Relaxed surfaces of GaAl5O9 (C2/m)

Miller indices refer to the conventional cell with roughly a = 35.7 Å, b = 2.9 Å, c = 5.6 Å, beta = 103.8°. A slab's termination, or an adsorbate's site, needn't be the most stable one. Unless it was free, the lattice is the bulk crystal's, which may come from another functional.

A (100) slab with H2O added as an adsorbate (Al20Ga4H2O37), relaxed in r2SCAN with the first 46 atoms held:
63
Lattice="-5.8695 0 0 -2.9348 -5.6478 0 0 0 29.4214" pbc="T T F"
O -5.87 -2.691 5.797
O -2.935 -2.691 5.797
O -5.87 -0.144 5.771
O -2.935 -0.144 5.771
Ga -4.402 -1.414 6.025
Ga -1.467 -1.414 6.025
Al -5.87 -4.248 6.661
Al -2.935 -4.248 6.661
O -7.337 -4.265 7.658
O -4.402 -4.265 7.658
O -4.402 -1.386 7.933
O -1.467 -1.386 7.933
Al -5.87 -1.426 8.881
Al -2.935 -1.426 8.881
Al -7.337 -4.172 9.55
Al -4.402 -4.172 9.55
O -5.87 -3.007 9.629
O -2.935 -3.007 9.629
O -5.87 -5.512 9.749
O -2.935 -5.512 9.749
O -7.337 -4.334 11.5
O -4.402 -4.334 11.5
O -4.402 -1.219 11.62
O -1.467 -1.219 11.62
Al -5.87 -0.029 11.675
Al -2.935 -0.029 11.675
Al -4.402 -2.789 12.416
Al -1.467 -2.789 12.416
O -5.87 -2.835 13.387
O -2.935 -2.835 13.387
O -5.87 -5.568 13.535
O -2.935 -5.568 13.535
Al -7.337 -5.614 14.505
Al -4.402 -5.614 14.505
Al -5.87 -2.726 15.246
Al -2.935 -2.726 15.246
O -4.402 -1.535 15.302
O -1.467 -1.535 15.302
O -7.337 -4.068 15.421
O -4.402 -4.068 15.421
O -5.87 -2.89 17.172
O -2.935 -2.89 17.172
O -5.87 -5.396 17.293
O -2.935 -5.396 17.293
Al -7.337 -4.231 17.371
Al -4.402 -4.231 17.371
Al -5.885 -1.328 18.05
Al -2.922 -1.328 18.052
O -4.405 -1.368 18.979
O -1.467 -1.365 19.031
O -7.335 -4.131 19.252
O -4.401 -4.138 19.252
Al -5.868 -4.153 20.241
Al -2.933 -4.153 20.24
Ga -4.397 -1.34 20.865
Ga -1.487 -1.338 20.999
O -2.956 -2.626 21.145
O -5.847 -0.044 21.138
O -2.956 -0.047 21.118
O -5.848 -2.629 21.166
H -6.595 -2.084 23.23
O -1.319 -1.32 23.189
H -0.733 -0.551 23.229
